Relaxed structures from a DFT study of As on N's site next to a vacancy of N in GaN (P63mc)

They can include metastable forms, forms that only their symmetry keeps from distorting, and reference structures, such as a clean host or a free molecule. Many lattices were held, and may come from another functional. Learned potentials proposed many of the starting structures, and made any amorphous part.

A supercell with the defect (1 As, 78 Ga and 76 N atoms, charge +1), relaxed in r2SCAN:
155
Lattice="11.1438 -2.7574 5.1846 -1.592 -8.2721 10.3692 6.3679 -5.5148 -10.3692" pbc="T T T"
N 7.949 -6.437 -8.414
Ga 6.352 -7.361 -7.796
N 6.336 -7.354 -5.85
N 12.751 -7.357 -5.839
N 9.544 -7.347 -5.835
N 4.728 -4.586 -5.818
Ga 7.919 -6.416 -5.257
Ga 11.158 -6.404 -5.29
Ga 6.368 -9.186 -5.189
Ga 4.77 -6.425 -5.177
N 9.55 -9.245 -3.33
N 7.914 -6.409 -3.323
N 11.174 -6.389 -3.344
N 6.374 -9.186 -3.233
N 12.721 -9.183 -3.21
N 15.906 -9.182 -3.228
N 4.772 -6.432 -3.231
N 3.196 -3.676 -3.216
N 6.367 -3.673 -3.234
Ga 9.54 -7.358 -2.918
Ga 12.724 -7.327 -2.787
Ga 4.784 -10.109 -2.591
Ga 7.963 -10.112 -2.602
Ga 11.118 -10.12 -2.6
Ga 14.328 -10.113 -2.598
Ga 15.921 -7.352 -2.586
Ga 6.373 -7.348 -2.598
Ga 4.788 -4.595 -2.588
Ga 7.956 -4.601 -2.595
As 9.691 -7.338 -0.657
N 6.344 -12.895 -0.642
N 7.923 -10.183 -0.646
N 11.175 -10.205 -0.642
N 4.779 -10.108 -0.638
N 14.317 -10.098 -0.64
N 3.164 -7.358 -0.641
N 6.324 -7.347 -0.64
N 4.771 -4.594 -0.634
N 7.927 -4.531 -0.642
N 11.231 -4.543 -0.637
N 3.178 -1.843 -0.634
Ga 7.928 -12.001 -0.002
Ga 11.171 -12.039 0.002
Ga 14.338 -11.969 0.002
Ga 4.773 -11.947 -0.003
Ga 3.188 -9.193 0.001
Ga 6.374 -9.19 0.007
Ga 4.74 -6.435 0.004
Ga 14.283 -6.419 0.011
Ga 3.185 -3.676 0.011
Ga 9.576 -3.708 0.006
Ga 6.345 -3.638 0
Ga 1.581 -0.934 0.006
Ga 9.54 -9.459 0.105
Ga 12.718 -9.324 0.064
Ga 7.788 -6.311 0.095
Ga 11.593 -6.331 0.083
N 7.948 -11.956 1.946
N 11.157 -11.962 1.95
N 9.551 -14.704 1.956
N 4.763 -11.945 1.95
N 14.331 -11.948 1.951
N 9.549 -9.252 2.027
N 3.186 -9.188 1.952
N 6.37 -9.192 1.96
N 12.732 -9.189 1.97
N 1.594 -6.436 1.959
N 4.77 -6.441 1.954
N 7.927 -6.416 2.023
N 11.219 -6.418 2.009
N 3.185 -3.678 1.959
N 6.37 -3.674 1.952
N 9.561 -3.688 1.959
Ga 9.566 -7.356 2.547
Ga 6.355 -12.866 2.58
Ga 9.547 -12.858 2.573
Ga 12.745 -12.878 2.591
Ga 4.773 -10.107 2.593
Ga 7.933 -10.131 2.63
Ga 11.146 -10.14 2.637
Ga 14.343 -10.119 2.602
Ga 3.18 -7.352 2.6
Ga 6.349 -7.363 2.625
Ga 1.58 -4.594 2.571
Ga 4.781 -4.603 2.576
Ga 7.962 -4.577 2.622
Ga 11.161 -4.577 2.615
Ga 3.178 -1.837 2.577
Ga 6.375 -1.839 2.573
Ga 12.772 -7.356 2.654
N 14.331 -15.626 4.541
N 12.737 -12.866 4.543
N 6.346 -12.847 4.525
N 9.548 -12.837 4.517
N 1.609 -10.093 4.547
N 4.775 -10.107 4.545
N 9.552 -7.359 4.518
N 3.187 -7.346 4.55
N 1.578 -4.587 4.515
N 4.792 -4.608 4.525
N 7.949 -10.119 4.571
N 11.147 -10.115 4.569
N 6.365 -7.364 4.569
N 12.743 -7.365 4.582
N 7.96 -4.588 4.57
N 11.134 -4.599 4.56
Ga 3.184 -3.706 5.107
Ga 12.751 -14.698 5.154
Ga 7.948 -11.955 5.191
Ga 11.145 -11.951 5.192
Ga 4.756 -11.938 5.187
Ga 3.2 -9.181 5.193
Ga 6.365 -9.2 5.205
Ga 9.545 -9.191 5.182
Ga 12.732 -9.201 5.205
Ga 1.603 -6.411 5.182
Ga 4.78 -6.439 5.191
Ga 7.966 -6.441 5.175
Ga 11.133 -6.444 5.174
Ga 6.363 -3.683 5.162
Ga 9.553 -3.67 5.192
N 12.742 -14.693 7.138
N 7.963 -11.964 7.145
N 11.151 -11.942 7.137
N 3.188 -9.19 7.141
N 9.547 -9.19 7.135
N 1.595 -6.434 7.133
N 4.782 -6.439 7.142
N 7.958 -6.429 7.135
N 11.133 -6.437 7.123
N 6.371 -9.201 7.15
Ga 9.564 -12.857 7.78
Ga 12.74 -12.845 7.783
Ga 1.598 -10.102 7.784
Ga 4.776 -10.11 7.781
Ga 7.965 -10.121 7.781
Ga 11.142 -10.1 7.772
Ga 3.184 -7.353 7.774
Ga 6.374 -7.363 7.773
Ga 9.549 -7.354 7.772
Ga 0.004 -7.346 7.778
N 4.768 -10.088 9.731
N 7.981 -10.135 9.733
N 11.161 -10.064 9.721
N 3.178 -7.364 9.73
N 6.399 -7.389 9.726
N 9.555 -7.347 9.726
Ga 11.192 -11.872 10.374
Ga 3.175 -9.196 10.371
Ga 6.39 -9.222 10.365
Ga 9.556 -9.187 10.368
N 11.158 -11.937 12.324
N 6.379 -9.198 12.318
N 9.557 -9.187 12.321
Ga 7.971 -10.116 12.954
